Relaxed structures from a DFT study of these cases:
- the reaction Hf(NMe2)4 → C8H23HfN4* + H* (by C-H scission; Hf(NMe2)4 = tetrakis(dimethylamido)hafnium) at a full inhibitor layer of acetylacetone (enol) (bound by Hacac → C5H7O2* + ½ H2; 3.3 per nm²), less one molecule per cell, on bare Mo(110)
- tetrakis(dimethylamido)hafnium adsorbed on a full inhibitor layer of acetylacetone (enol) (bound by Hacac → C5H7O2* + ½ H2; 3.3 per nm²), less one molecule per cell, on bare Mo(110)
- the reaction [C5H7O2]* + Hf(NMe2)4 → NMe2* + [C5H7O2]Hf(NMe2)3* (Hf(NMe2)4 = tetrakis(dimethylamido)hafnium) at a full inhibitor layer of acetylacetone (enol) (bound by Hacac → C5H7O2* + ½ H2; 3.3 per nm²), less one molecule per cell, on bare Mo(110)
- the reaction Hf(NMe2)4 → C8H23HfN4* + H* (by C-H scission; Hf(NMe2)4 = tetrakis(dimethylamido)hafnium) at a full inhibitor layer of acetylacetone (enol) (bound by Hacac → C5H7O2* + ½ H2; 3.3 per nm²) on bare Mo(110)
- the reaction Hf(NMe2)4 → Hf(NMe2)3* + NMe2* (Hf(NMe2)4 = tetrakis(dimethylamido)hafnium) at a full inhibitor layer of acetylacetone (enol) (bound by Hacac → C5H7O2* + ½ H2; 3.3 per nm²), less one molecule per cell, on bare Mo(110)
- the reaction Hf(NMe2)4 → Hf(NMe2)3* + NMe2* (Hf(NMe2)4 = tetrakis(dimethylamido)hafnium) at a full inhibitor layer of acetylacetone (enol) (bound by Hacac → C5H7O2* + ½ H2; 3.3 per nm²) on bare Mo(110)
- tetrakis(dimethylamido)hafnium adsorbed on a full inhibitor layer of acetylacetone (enol) (bound by Hacac → C5H7O2* + ½ H2; 3.3 per nm²) on bare Mo(110)
- the reaction [C5H7O2]* + Hf(NMe2)4 → NMe2* + [C5H7O2]Hf(NMe2)3* (Hf(NMe2)4 = tetrakis(dimethylamido)hafnium) at a full inhibitor layer of acetylacetone (enol) (bound by Hacac → C5H7O2* + ½ H2; 3.3 per nm²) on bare Mo(110)

They can include metastable forms and reference structures, such as a clean host or a free molecule. Learned potentials proposed many of the starting structures, and made any amorphous part.

A slab (C28H52HfMo88N4O8), relaxed in r2SCAN+rVV10 with the first 44 atoms held:
181
Lattice="12.9631 0 0 -6.1003 11.8623 0 0 0 30" pbc="T T F"
Mo 6.482 0 6
Mo 9.15 0.539 6
Mo 11.819 1.078 6
Mo 1.525 1.618 6
Mo 4.194 2.157 6
Mo 6.863 2.696 6
Mo 9.532 3.235 6
Mo -0.762 3.774 6
Mo 1.906 4.314 6
Mo 4.575 4.853 6
Mo 7.244 5.392 6
Mo -3.05 5.931 6
Mo -0.381 6.47 6
Mo 2.288 7.01 6
Mo 4.957 7.549 6
Mo 7.625 8.088 6
Mo -2.669 8.627 6
Mo 0 9.166 6
Mo 2.669 9.706 6
Mo 5.338 10.245 6
Mo -4.957 10.784 6
Mo -2.288 11.323 6
Mo 0 0 8.223
Mo 2.669 0.539 8.223
Mo 5.338 1.078 8.223
Mo 8.007 1.618 8.223
Mo 10.676 2.157 8.223
Mo 0.381 2.696 8.223
Mo 3.05 3.235 8.223
Mo 5.719 3.774 8.223
Mo 8.388 4.314 8.223
Mo -1.906 4.853 8.223
Mo 0.763 5.392 8.223
Mo 3.431 5.931 8.223
Mo 6.1 6.47 8.223
Mo 8.769 7.01 8.223
Mo -1.525 7.549 8.223
Mo 1.144 8.088 8.223
Mo 3.813 8.627 8.223
Mo 6.482 9.166 8.223
Mo -3.813 9.706 8.223
Mo -1.144 10.245 8.223
Mo 1.525 10.784 8.223
Mo 4.194 11.323 8.223
Mo 9.156 0.516 10.422
Mo 11.816 1.071 10.436
Mo 6.864 2.671 10.427
Mo -0.749 3.768 10.442
Mo 1.895 4.339 10.39
Mo 7.631 8.071 10.415
Mo -2.692 8.634 10.389
Mo -2.27 11.321 10.45
Mo 1.555 1.608 10.459
Mo 4.216 2.157 10.5
Mo 9.523 3.267 10.45
Mo 4.583 4.856 10.512
Mo 7.256 5.387 10.454
Mo -3.038 5.943 10.487
Mo -0.387 6.484 10.5
Mo 2.271 7.008 10.465
Mo 4.966 7.543 10.462
Mo -0.008 9.165 10.474
Mo 2.673 9.703 10.487
Mo 5.359 10.252 10.455
Mo -4.961 10.807 10.5
Mo 0.402 11.855 10.46
Mo 3.731 8.596 12.548
Mo 0.01 0.075 12.617
Mo 5.264 1.079 12.648
Mo 10.693 2.115 12.57
Mo 0.398 2.793 12.581
Mo 2.899 3.261 12.648
Mo 8.362 4.302 12.604
Mo 8.822 6.95 12.643
Mo -1.602 7.717 12.646
Mo 6.513 9.073 12.642
Mo -3.807 9.741 12.587
Mo -1.133 10.323 12.604
Mo 1.467 10.764 12.63
Mo 2.607 0.572 12.735
Mo 8.063 1.614 12.653
Mo 5.893 3.753 12.731
Mo 0.753 5.456 12.677
Mo 3.477 5.888 12.659
Mo 6.131 6.526 12.677
Mo 1.151 8.118 12.696
Mo 4.187 11.316 12.671
Mo -1.696 4.843 12.774
O 8.735 0.009 14.143
O 9.679 5.443 14.08
O 5.782 10.885 14.059
O -1.371 3.129 14.184
O 5.157 2.439 14.258
O 4.856 6.423 14.285
O 0.824 6.626 14.333
O 1.416 0.195 14.388
C 3.78 4.349 14.49
C 5.132 5.038 14.52
C 9.335 2.316 14.628
C 3.857 2.881 14.616
C -0.438 5.987 14.623
C -2.935 6.704 14.648
C 7.768 9.683 14.628
C -4.197 10.763 14.598
C 8.363 1.231 14.748
C 10.779 2.079 14.688
C -1.504 7.023 14.704
C 6.317 9.756 14.679
H 8.957 3.263 15.03
H 3.049 4.804 15.172
H 8.118 8.82 15.172
H -1.293 7.809 15.438
H -2.274 11.286 15.435
H 4.449 9.095 15.471
H 6.476 0.641 15.59
H -0.529 1.03 15.568
H 0.486 4.361 15.737
H 8.143 6.928 15.713
H -2.769 9.638 15.728
C -3.138 10.662 15.671
C 11.405 1.311 15.801
C 5.92 4.858 15.801
H 6.866 5.397 15.752
C 5.493 9.201 15.79
H 0.497 10.386 15.793
C 7.417 1.102 15.892
H 3.368 1.205 15.88
C 3.337 2.287 15.892
C -0.27 5.139 15.869
C 9.218 6.938 15.901
H 10.829 0.409 16.016
H 2.3 2.588 16.05
H 6.137 3.804 15.963
H 0.598 8.634 15.998
H -1.211 4.655 16.133
H 5.847 8.21 16.073
H 2.054 9.627 16.102
H 7.2 2.087 16.303
H 3.805 6.836 16.415
H -3.475 7.874 16.387
C 0.987 9.592 16.373
H 9.446 6.127 16.604
H 7.869 0.491 16.682
H 11.411 1.934 16.705
H 3.939 2.644 16.739
H 5.343 5.231 16.657
H 0.033 5.792 16.697
H 2.118 7.208 16.744
H 5.515 9.856 16.67
H -3.535 10.949 16.655
C 3.053 6.893 17.212
H 2.902 5.871 17.599
H -1.047 10.778 17.717
H -1.187 9.015 17.801
N 0.796 9.75 17.803
C -0.595 9.876 18.158
H 9.589 1.316 18.3
H 5.513 7.317 18.34
N 3.445 7.802 18.269
H 5.606 11.78 18.342
Hf 2.494 9.492 18.888
H 8.132 0.62 19.025
C 4.617 7.34 18.98
N 3.672 11.169 18.968
C 9.224 0.641 19.089
H 5.517 10.163 19.052
C 5.111 11.177 19.119
H -0.707 9.934 19.243
H 4.475 6.323 19.378
H 4.839 7.991 19.834
H 9.493 1.099 20.055
H 5.414 11.594 20.092
H 1.263 7.251 20.315
N 1.888 9.199 20.804
C 1.308 7.924 21.177
H 0.284 8.042 21.561
H 2.427 11.047 21.63
C 1.976 10.1 21.931
H 1.895 7.421 21.96
H 0.985 10.315 22.357
H 2.589 9.677 22.742

A slab (C28H52HfMo88N4O8), relaxed in r2SCAN+rVV10 with the first 44 atoms held:
181
Lattice="12.9631 0 0 -6.1003 11.8623 0 0 0 30" pbc="T T F"
Mo 6.482 0 6
Mo 9.15 0.539 6
Mo 11.819 1.078 6
Mo 1.525 1.618 6
Mo 4.194 2.157 6
Mo 6.863 2.696 6
Mo 9.532 3.235 6
Mo -0.762 3.774 6
Mo 1.906 4.314 6
Mo 4.575 4.853 6
Mo 7.244 5.392 6
Mo -3.05 5.931 6
Mo -0.381 6.47 6
Mo 2.288 7.01 6
Mo 4.957 7.549 6
Mo 7.625 8.088 6
Mo -2.669 8.627 6
Mo 0 9.166 6
Mo 2.669 9.706 6
Mo 5.338 10.245 6
Mo -4.957 10.784 6
Mo -2.288 11.323 6
Mo 0 0 8.223
Mo 2.669 0.539 8.223
Mo 5.338 1.078 8.223
Mo 8.007 1.618 8.223
Mo 10.676 2.157 8.223
Mo 0.381 2.696 8.223
Mo 3.05 3.235 8.223
Mo 5.719 3.774 8.223
Mo 8.388 4.314 8.223
Mo -1.906 4.853 8.223
Mo 0.763 5.392 8.223
Mo 3.431 5.931 8.223
Mo 6.1 6.47 8.223
Mo 8.769 7.01 8.223
Mo -1.525 7.549 8.223
Mo 1.144 8.088 8.223
Mo 3.813 8.627 8.223
Mo 6.482 9.166 8.223
Mo -3.813 9.706 8.223
Mo -1.144 10.245 8.223
Mo 1.525 10.784 8.223
Mo 4.194 11.323 8.223
Mo 9.156 0.516 10.421
Mo 11.817 1.071 10.437
Mo 6.864 2.673 10.429
Mo 9.525 3.267 10.45
Mo -0.749 3.768 10.441
Mo 1.895 4.339 10.387
Mo 7.629 8.069 10.419
Mo -2.691 8.634 10.391
Mo 1.556 1.608 10.458
Mo 4.216 2.156 10.5
Mo 4.583 4.857 10.509
Mo 7.257 5.387 10.451
Mo -3.037 5.944 10.488
Mo -0.388 6.485 10.5
Mo 2.27 7.009 10.464
Mo 4.967 7.544 10.462
Mo -0.008 9.164 10.477
Mo 2.673 9.703 10.488
Mo 5.36 10.252 10.454
Mo -4.96 10.806 10.499
Mo -2.268 11.321 10.45
Mo 0.402 11.856 10.46
Mo 3.737 8.597 12.548
Mo 0.011 0.078 12.615
Mo 8.059 1.613 12.648
Mo 10.694 2.116 12.57
Mo 0.402 2.792 12.578
Mo 2.905 3.26 12.644
Mo 8.364 4.304 12.606
Mo 3.471 5.892 12.648
Mo 8.812 6.952 12.635
Mo 6.514 9.08 12.645
Mo -3.807 9.744 12.588
Mo -1.13 10.324 12.604
Mo 1.471 10.761 12.632
Mo 2.61 0.571 12.736
Mo 5.266 1.085 12.654
Mo 5.896 3.762 12.73
Mo 0.753 5.455 12.672
Mo 6.126 6.514 12.689
Mo -1.609 7.717 12.658
Mo 1.15 8.119 12.695
Mo 4.189 11.317 12.67
Mo -1.689 4.839 12.771
O 8.745 0.004 14.139
O 9.691 5.44 14.073
O 5.785 10.894 14.063
O -1.38 3.134 14.188
O 5.172 2.455 14.264
O 4.821 6.459 14.284
O 0.835 6.621 14.329
O 1.417 0.212 14.389
C 3.785 4.363 14.473
C 5.123 5.081 14.521
C 9.321 2.32 14.617
C 3.87 2.896 14.612
C -0.427 5.984 14.623
C -2.921 6.705 14.633
C 7.779 9.697 14.614
C -4.191 10.782 14.597
C 8.357 1.225 14.737
C 10.766 2.088 14.69
C -1.492 7.021 14.718
C 6.325 9.765 14.68
H 8.934 3.262 15.024
H 3.042 4.82 15.14
H 8.131 8.839 15.163
H -2.269 11.301 15.444
H -1.28 7.793 15.467
H 4.466 9.169 15.533
H 6.607 0.396 15.64
H -0.539 1.065 15.586
H 8.124 6.96 15.617
H 0.483 4.336 15.718
H -2.776 9.657 15.749
C -3.139 10.683 15.679
C 11.386 1.319 15.807
C 5.882 4.922 15.821
H 6.817 5.481 15.799
C 5.523 9.228 15.817
H 0.141 9.612 15.765
C 7.421 1.082 15.885
H 3.388 1.221 15.874
C 3.348 2.303 15.887
C -0.252 5.131 15.865
C 9.19 6.954 15.853
H 10.829 0.4 15.992
H 2.307 2.594 16.042
H 6.117 3.874 15.997
H 6.991 2.048 16.142
H -1.199 4.67 16.15
H 5.851 8.22 16.074
H 1.337 8.362 16.108
H -3.509 7.882 16.354
H 1.734 10.074 16.367
C 0.94 9.315 16.466
H 9.373 6.135 16.56
H 11.36 1.926 16.721
H 3.943 2.664 16.737
H 5.271 5.287 16.656
H 0.084 5.778 16.688
H 3.572 7.072 16.699
H 5.609 9.869 16.704
H -3.543 10.983 16.656
H 7.955 0.696 16.763
H 2.603 4.808 17.239
H -1.028 10.7 17.64
C 3.496 7.285 17.777
N 0.45 9.199 17.824
H 3.35 8.37 17.878
H -2.004 7.363 18.144
H 4.468 7.046 18.236
C 2.557 5.129 18.289
C -0.18 10.421 18.282
H 0.516 11.273 18.292
N 2.408 6.558 18.399
H -2.236 5.653 18.548
H 1.712 4.618 18.755
H 3.481 4.777 18.774
C -1.99 6.643 18.965
Hf 0.958 7.742 19.159
H -0.565 10.303 19.301
N -0.696 6.644 19.601
H -2.797 6.906 19.668
H -0.804 4.675 20.379
C -0.628 5.711 20.707
H 3.667 8.199 20.655
N 1.618 8.57 20.909
H 0.358 5.745 21.183
C 2.984 8.659 21.373
H -1.374 5.94 21.483
H -0.34 9.04 21.516
H 3.301 9.703 21.519
C 0.694 9.162 21.854
H 0.876 10.239 21.992
H 3.122 8.144 22.337
H 0.77 8.69 22.846

A slab (C20H28Mo88O8), relaxed in r2SCAN+rVV10 with the first 44 atoms held:
144
Lattice="12.9631 0 0 -6.1003 11.8623 0 0 0 25" pbc="T T F"
Mo 6.482 0 6
Mo 9.15 0.539 6
Mo 11.819 1.078 6
Mo 1.525 1.618 6
Mo 4.194 2.157 6
Mo 6.863 2.696 6
Mo 9.532 3.235 6
Mo -0.762 3.774 6
Mo 1.906 4.314 6
Mo 4.575 4.853 6
Mo 7.244 5.392 6
Mo -3.05 5.931 6
Mo -0.381 6.47 6
Mo 2.288 7.01 6
Mo 4.957 7.549 6
Mo 7.625 8.088 6
Mo -2.669 8.627 6
Mo 0 9.166 6
Mo 2.669 9.706 6
Mo 5.338 10.245 6
Mo -4.957 10.784 6
Mo -2.288 11.323 6
Mo 0 0 8.223
Mo 2.669 0.539 8.223
Mo 5.338 1.078 8.223
Mo 8.007 1.618 8.223
Mo 10.676 2.157 8.223
Mo 0.381 2.696 8.223
Mo 3.05 3.235 8.223
Mo 5.719 3.774 8.223
Mo 8.388 4.314 8.223
Mo -1.906 4.853 8.223
Mo 0.763 5.392 8.223
Mo 3.431 5.931 8.223
Mo 6.1 6.47 8.223
Mo 8.769 7.01 8.223
Mo -1.525 7.549 8.223
Mo 1.144 8.088 8.223
Mo 3.813 8.627 8.223
Mo 6.482 9.166 8.223
Mo -3.813 9.706 8.223
Mo -1.144 10.245 8.223
Mo 1.525 10.784 8.223
Mo 4.194 11.323 8.223
Mo 9.156 0.517 10.423
Mo 11.816 1.071 10.438
Mo 6.863 2.674 10.43
Mo -0.75 3.768 10.443
Mo 1.894 4.338 10.386
Mo 7.631 8.068 10.418
Mo -2.691 8.634 10.39
Mo -2.268 11.323 10.448
Mo 1.556 1.609 10.459
Mo 4.215 2.156 10.503
Mo 9.525 3.267 10.451
Mo 4.583 4.855 10.509
Mo 7.258 5.387 10.451
Mo -3.038 5.942 10.488
Mo -0.388 6.486 10.499
Mo 2.271 7.007 10.46
Mo 4.969 7.543 10.46
Mo -0.007 9.165 10.475
Mo 2.674 9.701 10.488
Mo 5.36 10.252 10.453
Mo -4.959 10.806 10.499
Mo 0.402 11.857 10.461
Mo 3.735 8.591 12.544
Mo 0.009 0.074 12.614
Mo 10.693 2.118 12.574
Mo 0.403 2.791 12.578
Mo 2.904 3.264 12.648
Mo 8.362 4.303 12.609
Mo 3.469 5.89 12.641
Mo 8.824 6.947 12.643
Mo 6.519 9.078 12.646
Mo -3.808 9.744 12.586
Mo -1.13 10.328 12.602
Mo 1.47 10.759 12.632
Mo 2.607 0.563 12.741
Mo 5.265 1.088 12.657
Mo 8.059 1.613 12.652
Mo 5.898 3.764 12.733
Mo 0.751 5.454 12.669
Mo 6.131 6.513 12.688
Mo -1.604 7.718 12.651
Mo 1.147 8.121 12.698
Mo 4.193 11.317 12.666
Mo -1.694 4.84 12.775
O 9.69 5.451 14.085
O 5.79 10.878 14.06
O 2.65 11.857 14.13
O -1.392 3.135 14.196
O 5.16 2.466 14.267
O 4.808 6.476 14.268
O 0.842 6.627 14.323
O 1.409 0.217 14.393
C 3.775 4.381 14.48
C 5.112 5.1 14.519
C 9.312 2.308 14.63
C 3.861 2.915 14.618
C -0.416 5.987 14.619
C -2.912 6.712 14.647
C 7.79 9.693 14.608
C -4.19 10.791 14.599
C 8.355 1.207 14.74
C 10.759 2.084 14.694
C -1.479 7.023 14.707
C 6.334 9.751 14.681
H 8.922 3.247 15.039
H 3.037 4.835 15.154
H 8.152 8.836 15.154
H -1.257 7.809 15.437
H -2.277 11.327 15.457
H 6.605 0.352 15.61
H -0.537 1.063 15.576
H 4.484 9.138 15.551
H 0.496 4.339 15.71
H 8.165 6.951 15.702
H -2.767 9.675 15.743
C -3.14 10.697 15.683
C 11.388 1.31 15.803
C 5.863 4.962 15.826
H 6.809 5.501 15.793
C 5.541 9.216 15.826
C 7.412 1.036 15.881
H 3.349 1.245 15.88
C 3.332 2.328 15.893
C -0.239 5.133 15.86
C 9.239 6.957 15.896
H 10.837 0.386 15.983
H 2.298 2.64 16.048
H 6.076 3.914 16.033
H -1.184 4.669 16.143
H 5.885 8.217 16.093
H 6.972 1.993 16.154
H -3.452 7.893 16.379
H 5.252 5.366 16.644
H 9.459 6.146 16.602
H 11.361 1.909 16.723
H 3.934 2.678 16.742
H 0.098 5.779 16.681
H 5.625 9.869 16.705
H -3.551 10.983 16.661
H 7.94 0.631 16.754

A slab (C28H52HfMo88N4O8), relaxed in r2SCAN+rVV10 with the first 44 atoms held:
181
Lattice="12.9631 0 0 -6.1003 11.8623 0 0 0 30" pbc="T T F"
Mo 6.482 0 6
Mo 9.15 0.539 6
Mo 11.819 1.078 6
Mo 1.525 1.618 6
Mo 4.194 2.157 6
Mo 6.863 2.696 6
Mo 9.532 3.235 6
Mo -0.762 3.774 6
Mo 1.906 4.314 6
Mo 4.575 4.853 6
Mo 7.244 5.392 6
Mo -3.05 5.931 6
Mo -0.381 6.47 6
Mo 2.288 7.01 6
Mo 4.957 7.549 6
Mo 7.625 8.088 6
Mo -2.669 8.627 6
Mo 0 9.166 6
Mo 2.669 9.706 6
Mo 5.338 10.245 6
Mo -4.957 10.784 6
Mo -2.288 11.323 6
Mo 0 0 8.223
Mo 2.669 0.539 8.223
Mo 5.338 1.078 8.223
Mo 8.007 1.618 8.223
Mo 10.676 2.157 8.223
Mo 0.381 2.696 8.223
Mo 3.05 3.235 8.223
Mo 5.719 3.774 8.223
Mo 8.388 4.314 8.223
Mo -1.906 4.853 8.223
Mo 0.763 5.392 8.223
Mo 3.431 5.931 8.223
Mo 6.1 6.47 8.223
Mo 8.769 7.01 8.223
Mo -1.525 7.549 8.223
Mo 1.144 8.088 8.223
Mo 3.813 8.627 8.223
Mo 6.482 9.166 8.223
Mo -3.813 9.706 8.223
Mo -1.144 10.245 8.223
Mo 1.525 10.784 8.223
Mo 4.194 11.323 8.223
Mo 9.15 0.505 10.432
Mo 11.814 1.07 10.431
Mo 6.867 2.66 10.424
Mo 9.518 3.265 10.446
Mo -0.752 3.769 10.438
Mo 1.894 4.343 10.395
Mo 7.627 8.074 10.411
Mo -2.691 8.628 10.377
Mo 5.362 10.251 10.448
Mo -2.264 11.324 10.439
Mo 6.503 0.003 10.453
Mo 1.558 1.613 10.454
Mo 4.214 2.16 10.502
Mo 4.586 4.846 10.507
Mo 7.246 5.38 10.455
Mo -3.046 5.936 10.482
Mo -0.379 6.485 10.51
Mo 2.273 7.001 10.473
Mo 4.968 7.546 10.467
Mo -0.006 9.171 10.491
Mo 2.664 9.699 10.504
Mo -4.963 10.804 10.49
Mo 3.769 8.62 12.544
Mo -3.813 9.747 12.543
Mo -1.175 10.328 12.548
Mo 0.007 0.079 12.6
Mo 5.266 1.092 12.632
Mo 10.692 2.111 12.558
Mo 0.393 2.784 12.567
Mo 8.348 4.288 12.612
Mo 8.804 6.936 12.625
Mo -1.617 7.699 12.648
Mo 2.594 0.573 12.741
Mo 8.066 1.608 12.656
Mo 2.903 3.265 12.653
Mo 0.721 5.447 12.694
Mo 3.523 5.843 12.654
Mo 6.143 6.536 12.673
Mo 6.501 9.075 12.687
Mo 1.529 10.729 12.722
Mo 4.196 11.312 12.685
Mo 5.881 3.752 12.758
Mo -1.706 4.836 12.775
Mo 1.037 8.206 12.807
H 2.655 7.401 13.429
O 9.634 5.425 14.068
O 5.843 10.869 14.051
O 8.8 0.038 14.168
O -1.358 3.127 14.157
O 5.12 2.411 14.272
O 4.899 6.361 14.289
O 1.423 0.244 14.402
O 0.739 6.478 14.402
C 3.755 4.327 14.527
C 7.897 9.699 14.489
C -4.123 10.837 14.545
C 9.347 2.345 14.624
C 3.82 2.858 14.635
C 5.123 4.975 14.552
C -0.553 5.901 14.641
C -3.003 6.697 14.635
C 8.39 1.252 14.749
C 10.787 2.095 14.677
C -1.568 6.992 14.711
C 6.44 9.775 14.715
H 0.332 8.697 14.807
C 1.08 9.522 14.804
H 3.757 8.585 14.884
H 8.97 3.292 15.025
H 0.459 10.407 15.006
H 8.273 8.858 15.052
H 3.027 4.78 15.213
H 2.601 7.348 15.449
H -2.207 11.346 15.409
H -1.349 7.739 15.487
H 6.553 0.552 15.608
H -0.509 1.077 15.561
H -2.7 9.681 15.632
C -3.068 10.708 15.617
H 8.059 6.948 15.673
C 3.016 8.331 15.687
C 11.412 1.316 15.782
H 0.27 4.257 15.812
H 6.877 5.235 15.795
H 10.866 0.386 15.942
C 7.434 1.134 15.882
H 3.292 1.193 15.909
C 3.29 2.275 15.912
C 5.87 4.823 15.861
C -0.466 5.058 15.9
C 9.132 6.935 15.877
N 2.034 9.363 15.866
H 2.261 2.601 16.066
H 5.944 3.774 16.141
H -1.433 4.613 16.14
C 5.938 9.533 16.102
H 7.098 2.127 16.179
H 4.908 9.868 16.202
H -3.551 7.865 16.371
H 5.99 8.472 16.358
H 9.336 6.118 16.581
H 3.639 8.229 16.588
H -3.469 10.955 16.611
H 7.914 0.656 16.746
H 11.372 1.9 16.712
H 5.323 5.358 16.652
H -0.175 5.725 16.722
H 3.897 2.625 16.758
H 6.546 10.094 16.823
H -0.823 9.901 17.241
H -1.067 11.648 17.361
H 2.993 6.663 17.946
Hf 1.872 9.524 17.938
C -0.797 10.751 17.937
H 9.586 0.097 18.079
H 1.528 5.689 18.071
H 5.148 11.384 18.229
C 2.097 6.499 18.549
N 0.508 10.881 18.546
N 1.312 7.712 18.679
H -1.588 10.585 18.684
C 4.152 11.343 18.694
N 3.655 9.988 18.804
H 6.495 1.101 18.882
H -0.524 6.702 18.984
H 5.542 9.077 19.099
C 6.693 0.162 19.423
H 2.424 6.13 19.534
C 0.113 7.466 19.456
H -0.475 8.38 19.562
C 4.549 9.149 19.57
H 4.144 8.14 19.664
H 4.229 11.829 19.679
H 7.685 0.229 19.871
H 5.958 0.096 20.238
H 0.355 7.105 20.467
H 4.701 9.543 20.586

A slab (C28H52HfMo88N4O8), relaxed in r2SCAN+rVV10 with the first 44 atoms held:
181
Lattice="12.9631 0 0 -6.1003 11.8623 0 0 0 30" pbc="T T F"
Mo 6.482 0 6
Mo 9.15 0.539 6
Mo 11.819 1.078 6
Mo 1.525 1.618 6
Mo 4.194 2.157 6
Mo 6.863 2.696 6
Mo 9.532 3.235 6
Mo -0.762 3.774 6
Mo 1.906 4.314 6
Mo 4.575 4.853 6
Mo 7.244 5.392 6
Mo -3.05 5.931 6
Mo -0.381 6.47 6
Mo 2.288 7.01 6
Mo 4.957 7.549 6
Mo 7.625 8.088 6
Mo -2.669 8.627 6
Mo 0 9.166 6
Mo 2.669 9.706 6
Mo 5.338 10.245 6
Mo -4.957 10.784 6
Mo -2.288 11.323 6
Mo 0 0 8.223
Mo 2.669 0.539 8.223
Mo 5.338 1.078 8.223
Mo 8.007 1.618 8.223
Mo 10.676 2.157 8.223
Mo 0.381 2.696 8.223
Mo 3.05 3.235 8.223
Mo 5.719 3.774 8.223
Mo 8.388 4.314 8.223
Mo -1.906 4.853 8.223
Mo 0.763 5.392 8.223
Mo 3.431 5.931 8.223
Mo 6.1 6.47 8.223
Mo 8.769 7.01 8.223
Mo -1.525 7.549 8.223
Mo 1.144 8.088 8.223
Mo 3.813 8.627 8.223
Mo 6.482 9.166 8.223
Mo -3.813 9.706 8.223
Mo -1.144 10.245 8.223
Mo 1.525 10.784 8.223
Mo 4.194 11.323 8.223
Mo 9.15 0.507 10.431
Mo 11.816 1.069 10.434
Mo 6.867 2.665 10.42
Mo 9.522 3.266 10.446
Mo -0.748 3.769 10.443
Mo 1.895 4.34 10.395
Mo 7.629 8.072 10.407
Mo -2.689 8.629 10.377
Mo 5.361 10.254 10.441
Mo -2.267 11.323 10.44
Mo 1.552 1.608 10.465
Mo 4.216 2.159 10.502
Mo 4.584 4.852 10.516
Mo 7.248 5.381 10.454
Mo -3.042 5.939 10.478
Mo -0.372 6.487 10.51
Mo 2.275 6.987 10.464
Mo 4.97 7.548 10.47
Mo -0.009 9.167 10.484
Mo 2.663 9.688 10.503
Mo -4.962 10.804 10.492
Mo 0.407 11.86 10.46
Mo 3.748 8.64 12.538
Mo -3.805 9.746 12.545
Mo -1.174 10.307 12.546
Mo -0.005 0.056 12.62
Mo 5.258 1.112 12.627
Mo 10.693 2.11 12.562
Mo 0.392 2.78 12.571
Mo 2.903 3.278 12.65
Mo 8.354 4.293 12.605
Mo 8.803 6.939 12.623
Mo -1.623 7.678 12.639
Mo 2.594 0.572 12.739
Mo 8.058 1.629 12.655
Mo 5.88 3.759 12.746
Mo 0.737 5.458 12.706
Mo 3.497 5.876 12.668
Mo 6.137 6.539 12.677
Mo 6.523 9.074 12.673
Mo 1.508 10.784 12.693
Mo 4.204 11.316 12.674
Mo -1.7 4.833 12.77
Mo 1.07 8.181 12.828
H 2.717 7.546 13.645
O 9.639 5.416 14.063
O 5.832 10.786 14.089
O 8.801 0.049 14.154
O -1.364 3.125 14.165
O 5.133 2.42 14.276
O 4.902 6.384 14.299
O 1.417 0.251 14.397
O 0.754 6.544 14.393
C 3.782 4.342 14.51
C 5.145 4.999 14.541
C 7.927 9.708 14.533
H 0.576 10.711 14.457
C 9.335 2.353 14.628
C 3.837 2.876 14.63
C -0.519 5.926 14.637
C -2.99 6.687 14.626
C 0.663 9.571 14.646
C -4.109 10.853 14.557
C 8.376 1.26 14.747
C 10.774 2.096 14.683
C -1.558 6.99 14.703
C 6.475 9.707 14.718
H -0.407 9.338 14.762
H 8.96 3.299 15.033
H 8.344 8.865 15.059
H 3.05 4.798 15.185
H 3.156 8.709 15.23
H -2.19 11.385 15.429
H -1.351 7.739 15.48
H -0.531 1.06 15.564
C -3.064 10.766 15.646
H 6.575 0.505 15.654
H 6.922 5.245 15.748
H 8.075 6.959 15.661
H -2.709 9.738 15.735
C 11.396 1.316 15.792
H 0.323 4.261 15.762
C 5.919 4.826 15.831
H 4.996 8.568 15.802
H 3.137 10.401 15.785
C 7.448 1.109 15.905
H 3.277 1.232 15.917
C 3.292 2.312 15.909
C -0.401 5.069 15.885
C 9.147 6.928 15.867
N 1.277 9.352 15.914
H 10.838 0.395 15.968
C 5.879 9.175 15.981
C 2.719 9.405 15.964
H 2.268 2.658 16.055
H 6.008 3.772 16.083
H -1.365 4.628 16.143
H 7.095 2.091 16.215
H 2.473 6.598 16.324
H -3.512 7.844 16.373
H 6.61 8.537 16.477
H 5.392 5.339 16.646
H 9.336 6.098 16.56
H -3.488 11.072 16.61
H 11.374 1.91 16.715
H -0.075 5.715 16.711
H 5.63 9.995 16.665
H 7.964 0.646 16.754
H 3.901 2.661 16.755
H 3.088 9.074 16.954
H 2.332 5.197 17.393
C 2.59 6.267 17.358
H 3.654 6.352 17.633
Hf 0.83 8.804 17.836
H 3.031 11.132 18.061
N 1.747 7.04 18.242
H -2.96 9.546 18.278
H -1.522 10.577 18.278
N -1.117 8.51 18.393
H -2.692 7.107 18.562
H -1.06 6.437 18.72
C -1.949 9.658 18.695
C -1.684 7.301 18.954
C 2.604 11.136 19.066
N 1.521 10.185 19.182
H 8.37 0.301 19.281
C 1.833 6.579 19.612
H 1.486 5.539 19.706
H -2.064 9.806 19.781
H 3.419 10.91 19.772
H 2.863 6.62 19.997
H -1.778 7.369 20.05
H 1.21 7.191 20.272
C 1 10.177 20.537
H 0.182 9.458 20.638
H 0.609 11.164 20.826
H 1.776 9.907 21.27
